Relaxed crystal structures

CsAuI4 (P21/c), relaxed in r2SCAN+rVV10:
{"group": "P2_1/c", "cell": {"a": 8.138, "b": 6.715, "c": 11.215, "beta": 123.22}, "sites": [["Cs", "2a", 0, 0, 0], ["Au", "2d", 0.5, 0, 0.5], ["I", "4e", 0.117, 0.0102, 0.3842], ["I", "4e", 0.4524, 0.7018, 0.3266]]}

CsSn2I5 (Cmmm), relaxed in r2SCAN+rVV10:
{"group": "Cmmm", "cell": {"a": 6.261, "b": 18.33, "c": 6.162}, "sites": [["Cs", "2a", 0, 0, 0], ["I", "2c", 0.5, 0, 0.5], ["Sn", "4j", 0, 0.3334, 0.5], ["I", "4i", 0, 0.3421, 0], ["I", "4j", 0, 0.1566, 0.5]]}

CsHg2AuI6 (P1), relaxed in r2SCAN+rVV10:
{"group": "P1", "cell": {"a": 7.765, "b": 7.269, "c": 7.478, "alpha": 98.48, "beta": 94.68, "gamma": 103.1}, "sites": [["Cs", "1a", 0, 0, 0], ["Au", "1a", 0.3471, 0.4348, 0.6979], ["Hg", "1a", 0.6285, 0.3116, 0.4954], ["Hg", "1a", 0.4217, 0.6803, 0.2596], ["I", "1a", 0.4512, 0.7785, 0.8797], ["I", "1a", 0.8829, 0.4462, 0.7762], ["I", "1a", 0.7353, 0.8992, 0.4334], ["I", "1a", 0.532, 0.3015, 0.1354], ["I", "1a", 0.0744, 0.5436, 0.2748], ["I", "1a", 0.2381, 0.082, 0.5429]]}

CsAgHg2I6 (P1), no spin, relaxed in r2SCAN+rVV10:
{"group": "P1", "cell": {"a": 7.623, "b": 7.4, "c": 7.586, "alpha": 98.28, "beta": 98.64, "gamma": 101.19}, "sites": [["Cs", "1a", 0, 0, 0], ["Ag", "1a", 0.1789, 0.4698, 0.6027], ["Hg", "1a", 0.5889, 0.2008, 0.4791], ["Hg", "1a", 0.4395, 0.6206, 0.1678], ["I", "1a", 0.4461, 0.7466, 0.8383], ["I", "1a", 0.8532, 0.4327, 0.747], ["I", "1a", 0.7292, 0.8576, 0.4248], ["I", "1a", 0.5422, 0.2637, 0.1161], ["I", "1a", 0.0937, 0.5525, 0.2513], ["I", "1a", 0.2379, 0.1027, 0.5478]]}

CsSnI3 (P63/mmc), relaxed in r2SCAN+rVV10:
{"group": "P6_3/mmc", "cell": {"a": 8.56, "c": 14.573}, "sites": [["Cs", "2a", 0, 0, 0], ["Cs", "2c", "1/3", "2/3", 0.25], ["Sn", "4f", "1/3", "2/3", 0.6242], ["I", "6g", 0.5, 0, 0], ["I", "6h", 0.841, 0.682, 0.25]]}

CsSnI3 (R-3m), relaxed in r2SCAN+rVV10:
{"group": "R-3m", "cell": {"a": 8.502, "c": 33.079}, "sites": [["Cs", "3a", 0, 0, 0], ["Cs", "6c", 0, 0, 0.2264], ["Sn", "3b", 0, 0, 0.5], ["Sn", "6c", 0, 0, 0.3891], ["I", "9e", 0.5, 0, 0], ["I", "18h", 0.1587, 0.8413, 0.1111]]}

CsLaI3 (P63/mmc), relaxed in r2SCAN+rVV10:
{"group": "P6_3/mmc", "cell": {"a": 8.692, "c": 7.126}, "sites": [["Cs", "2c", "1/3", "2/3", 0.25], ["La", "2a", 0, 0, 0], ["I", "6h", 0.8206, 0.6412, 0.25]]}

CsThI3 (Imm2), relaxed in r2SCAN+rVV10:
{"group": "Imm2", "cell": {"a": 8.954, "b": 13.168, "c": 15.237}, "sites": [["Cs", "2a", 0, 0, 0], ["Cs", "2b", 0, 0.5, 0.0074], ["Cs", "4d", 0, 0.2501, 0.333], ["Th", "4d", 0, 0.1163, 0.6683], ["Th", "4d", 0, 0.3822, 0.6683], ["I", "2a", 0, 0, 0.483], ["I", "2b", 0, 0.5, 0.4831], ["I", "4c", 0.2256, 0, 0.2605], ["I", "4c", 0.2792, 0, 0.7572], ["I", "4d", 0, 0.2494, 0.8484], ["I", "8e", 0.2304, 0.2495, 0.0816]]}
